Relaxed structures: CaNiPt3S5O3

In CaNiPt3S5O3, every Ca atom was replaced by Mg or Sr. Each began in the structure of CaNiPt3S5O3, and the atoms and the lattice relaxed within its symmetry.

CaNiPt3S5O3 (Cm), spin-polarized, not the ground state, relaxed in r2SCAN (our DFT code):
{"group": "Cm", "cell": {"a": 11.437, "b": 6.707, "c": 7.9, "beta": 126.34}, "sites": [["Ca", "2a", 0.0443, 0, 0.0364], ["Ni", "2a", 0.4859, 0, 0.4869], ["O", "2a", 0.2142, 0, 0.6189], ["O", "2a", 0.2655, 0, 0.3383], ["O", "2a", 0.2793, 0.5, 0.372], ["Pt", "2a", 0.4963, 0.5, 0.495], ["Pt", "4b", 0.2475, 0.2463, 0.4964], ["S", "2a", 0.2366, 0.5, 0.6845], ["S", "4b", 0.0046, 0.2518, 0.715], ["S", "4b", 0.4869, 0.2509, 0.2726]]}

CaNiPt3S5O3 (Cm), spin-polarized, not the ground state, relaxed in PBEsol (Quantum ESPRESSO) (doubtful):
{"group": "Cm", "cell": {"a": 11.36, "b": 6.673, "c": 7.808, "beta": 126.79}, "sites": [["Ca", "2a", 0.4503, 0.5, 0.9562], ["Ni", "2a", 0.0072, 0.5, 0.5072], ["O", "2a", 0.2253, 0, 0.6357], ["O", "2a", 0.2267, 0.5, 0.6568], ["O", "2a", 0.2854, 0.5, 0.3793], ["Pt", "2a", 0.0058, 0, 0.5072], ["Pt", "4b", 0.2542, 0.2527, 0.5054], ["S", "2a", 0.2669, 0, 0.3173], ["S", "4b", 0.0157, 0.2524, 0.7262], ["S", "4b", 0.4963, 0.2477, 0.2887]]}

CaNiPt3S5O3 (Cm), spin-polarized, not the ground state, relaxed in r2SCAN+rVV10 (our DFT code):
{"group": "Cm", "cell": {"a": 11.392, "b": 6.688, "c": 7.833, "beta": 126.81}, "sites": [["Ca", "2a", 0.4567, 0.5, 0.965], ["Ni", "2a", 0.0141, 0.5, 0.5133], ["O", "2a", 0.2222, 0, 0.6305], ["O", "2a", 0.2339, 0.5, 0.6617], ["O", "2a", 0.2843, 0.5, 0.3783], ["Pt", "2a", 0.0037, 0, 0.5051], ["Pt", "4b", 0.2524, 0.2537, 0.5034], ["S", "2a", 0.2632, 0, 0.3137], ["S", "4b", 0.0158, 0.2496, 0.7315], ["S", "4b", 0.4928, 0.2473, 0.2813]]}

MgNiPt3S5O3 (Cm), relaxed in PBEsol (Quantum ESPRESSO):
{"group": "Cm", "cell": {"a": 11.301, "b": 6.635, "c": 7.302, "beta": 128.15}, "sites": [["Mg", "2a", 0.4512, 0.5, 0.9616], ["Ni", "2a", 0.008, 0.5, 0.5121], ["O", "2a", 0.2282, 0, 0.6456], ["O", "2a", 0.2382, 0.5, 0.6789], ["O", "2a", 0.2816, 0.5, 0.3649], ["Pt", "2a", 0.0055, 0, 0.5065], ["Pt", "4b", 0.2536, 0.253, 0.5036], ["S", "2a", 0.2595, 0, 0.2964], ["S", "4b", 0.0201, 0.2507, 0.7478], ["S", "4b", 0.4902, 0.2473, 0.2657]]}

MgNiPt3S5O3 (Cm), relaxed in r2SCAN+rVV10 (our DFT code):
{"group": "Cm", "cell": {"a": 11.26, "b": 6.654, "c": 7.309, "beta": 128.69}, "sites": [["Mg", "2a", 0.0472, 0, 0.0377], ["Ni", "2a", 0.4898, 0, 0.4852], ["O", "2a", 0.2211, 0, 0.6376], ["O", "2a", 0.2615, 0, 0.3211], ["O", "2a", 0.2702, 0.5, 0.3523], ["Pt", "2a", 0.4949, 0.5, 0.4938], ["Pt", "4b", 0.2467, 0.2471, 0.4967], ["S", "2a", 0.2413, 0.5, 0.7043], ["S", "4b", 0.0147, 0.2511, 0.7422], ["S", "4b", 0.4756, 0.251, 0.245]]}

SrNiPt3S5O3 (Cm), spin-polarized, relaxed in PBEsol (Quantum ESPRESSO):
{"group": "Cm", "cell": {"a": 11.428, "b": 6.687, "c": 8.132, "beta": 125.49}, "sites": [["Ni", "2a", 0.49, 0, 0.492], ["O", "2a", 0.212, 0, 0.6139], ["O", "2a", 0.2724, 0, 0.3502], ["O", "2a", 0.28, 0.5, 0.3755], ["Pt", "2a", 0.4958, 0.5, 0.4948], ["Pt", "4b", 0.2469, 0.2464, 0.4958], ["S", "2a", 0.2294, 0.5, 0.6717], ["S", "4b", 0.4906, 0.2475, 0.2876], ["S", "4b", 0.4996, 0.2455, 0.6996], ["Sr", "2a", 0.0463, 0, 0.0359]]}

SrNiPt3S5O3 (Cm), spin-polarized, relaxed in r2SCAN+rVV10 (our DFT code):
{"group": "Cm", "cell": {"a": 11.405, "b": 6.686, "c": 8.24, "beta": 125.61}, "sites": [["Ni", "2a", 0.4864, 0, 0.4879], ["O", "2a", 0.2131, 0, 0.614], ["O", "2a", 0.27, 0, 0.3507], ["O", "2a", 0.2797, 0.5, 0.3773], ["Pt", "2a", 0.4959, 0.5, 0.4949], ["Pt", "4b", 0.2474, 0.246, 0.4967], ["S", "2a", 0.2327, 0.5, 0.6743], ["S", "4b", 0.0024, 0.253, 0.7036], ["S", "4b", 0.4879, 0.2504, 0.2832], ["Sr", "2a", 0.047, 0, 0.0338]]}
